Relaxed structures from a DFT study of the aqueous cleavage of the Si-Si bond of SiH2(OH)-Si(SiH3)2GeH3 (a cluster model of SiGe) by HF2⁻; 3 further explicit waters

They can include metastable forms and fragments. Learned potentials proposed many of the starting structures.

The reactants' complex (2 F, 1 Ge, 19 H, 4 O and 4 Si atoms, charge -1, singlet), relaxed in B3LYP-D4 in a continuum of water:
30
pbc="F F F"
O 0.674 1.282 0.214
Si 1.072 0.221 1.43
Si 0.013 -1.851 1.144
Si 0.731 -3.328 2.817
Si 0.552 -2.73 -0.96
Ge -2.365 -1.602 1.301
F -1.655 3.358 -2.523
F 0.565 3.531 -3.046
O 1.369 0.946 -2.537
O 1.677 3.828 -0.541
O -1.837 1.887 -0.299
H -0.297 1.483 0.041
H 0.717 0.79 2.76
H 2.548 0.071 1.364
H 0.39 -2.8 4.165
H 0.073 -4.651 2.653
H 2.204 -3.526 2.752
H 0.026 -4.115 -1.094
H 2.026 -2.769 -1.152
H -0.043 -1.899 -2.038
H -2.746 -0.724 2.511
H -3.042 -2.979 1.467
H -2.932 -0.945 0.024
H -0.587 3.452 -2.789
H 1.184 0.957 -1.576
H 1.125 1.853 -2.819
H 1.322 3.808 -1.455
H 1.408 2.959 -0.179
H -1.825 2.409 -1.139
H -2.345 1.085 -0.497

The products' complex (2 F, 1 Ge, 19 H, 4 O and 4 Si atoms, charge -1, singlet), relaxed in B3LYP-D4 in a continuum of water:
30
pbc="F F F"
O 2.262 1.119 -0.908
Si 1.248 2.347 -1.491
Si -0.91 -1.046 -0.269
Si -2.322 -0.327 -1.996
Si -2.14 -2.32 1.267
Ge 0.873 -2.373 -1.154
F 1.245 1.628 -3.087
F 1.254 3.072 0.119
O 0.894 1.851 2.528
O 2.615 -0.085 1.52
O -1.656 1.044 3.153
H 2.487 0.327 0.629
H 1.872 3.582 -2.032
H -0.225 2.185 -1.402
H -3.228 0.754 -1.521
H -1.554 0.179 -3.162
H -3.163 -1.465 -2.456
H -3.33 -1.575 1.759
H -2.615 -3.57 0.616
H -1.305 -2.695 2.439
H 1.643 -1.622 -2.259
H 1.874 -2.757 -0.043
H 0.313 -3.676 -1.762
H -0.749 1.329 2.877
H 0.94 2.361 1.691
H 1.466 1.074 2.331
H 2.457 0.452 -1.584
H 2.28 -0.989 1.424
H -2.179 1.066 2.339
H -0.345 0.132 0.432

An intermediate (2 F, 1 Ge, 19 H, 4 O and 4 Si atoms, charge -1, singlet), relaxed in B3LYP-D4 in a continuum of water:
30
pbc="F F F"
O 0.938 1.709 -0.22
Si 1.008 1.039 1.684
Si 0.173 -1.081 1.077
Si -0.726 -2.131 2.969
Si 1.979 -2.408 0.39
Ge -1.454 -1.213 -0.671
F 1.124 0.615 3.361
F -1.203 2.481 -1.258
O 1.912 0.575 -2.474
O -2.952 2.331 0.678
O -0.335 1.695 -3.582
H 0.044 2.013 -0.604
H 2.467 1.264 1.545
H 0.094 2.176 1.932
H -1.756 -1.276 3.62
H -1.38 -3.419 2.605
H 0.324 -2.433 3.98
H 1.563 -3.822 0.178
H 3.063 -2.401 1.41
H 2.556 -1.912 -0.89
H -1.833 -2.698 -0.882
H -0.927 -0.673 -2.014
H -2.754 -0.461 -0.32
H 1.393 1.217 -0.955
H 1.815 -0.389 -2.475
H 1.129 0.919 -2.975
H -2.298 2.379 -0.07
H -3.099 1.382 0.804
H -0.144 2.483 -4.113
H -0.719 2.039 -2.727

An intermediate (2 F, 1 Ge, 19 H, 4 O and 4 Si atoms, charge -1, singlet), relaxed in B3LYP-D4 in a continuum of water:
30
pbc="F F F"
O 2.262 -0.057 -1.534
Si 0.245 -0.3 -1.735
Si -0.221 1.142 0.073
Si -1.016 3.121 -0.904
Si -1.976 0.365 1.417
Ge 1.603 1.778 1.488
F -2.552 -2.496 -0.865
F 3.218 -1.354 0.259
O -1.48 -0.743 -2.063
O -0.652 -3.821 0.701
O 1.313 -2.195 1.776
H 2.601 0.852 -1.495
H 0.443 0.366 -3.044
H 0.588 -1.72 -1.525
H 0.06 3.804 -1.673
H -1.523 4.076 0.119
H -2.13 2.828 -1.847
H -1.682 -0.968 2.004
H -3.245 0.269 0.648
H -2.199 1.317 2.54
H 2.872 2.094 0.667
H 1.954 0.684 2.518
H 1.225 3.053 2.277
H 2.704 -0.599 -0.735
H -2.09 -0.038 -2.329
H -2.103 -1.71 -1.393
H -1.286 -3.3 0.172
H 0.013 -3.177 1.036
H 1.003 -1.414 2.257
H 2.051 -1.858 1.189

An intermediate (2 F, 1 Ge, 19 H, 4 O and 4 Si atoms, charge -1, singlet), relaxed in B3LYP-D4 in a continuum of water:
30
pbc="F F F"
O 1.289 -2.3 0.055
Si 0.821 -2.982 -1.348
Si -1.1 1.16 0.055
Si -1.838 3.381 -0.143
Si -3.004 0.175 -0.906
Ge 0.269 1.153 -1.931
F 1.162 -0.593 3.882
F 0.771 -4.601 -1.157
O 3.119 -0.259 0.384
O -0.475 -1.679 1.889
O 1.583 1.037 2.174
H 0.612 -2.099 0.778
H -0.546 -2.598 -1.741
H 1.857 -2.734 -2.363
H -2.93 3.7 0.83
H -0.75 4.365 0.155
H -2.375 3.794 -1.479
H -4.196 0.28 -0.006
H -3.458 0.737 -2.219
H -2.83 -1.289 -1.152
H 0.813 -0.257 -2.298
H 1.548 2.026 -1.779
H -0.396 1.659 -3.248
H 1.365 0.129 3.161
H 2.209 0.605 1.526
H 0.032 -1.444 2.694
H 2.536 -1.038 0.225
H -0.749 -0.804 1.523
H 0.729 1.099 1.673
H 3.932 -0.625 0.766
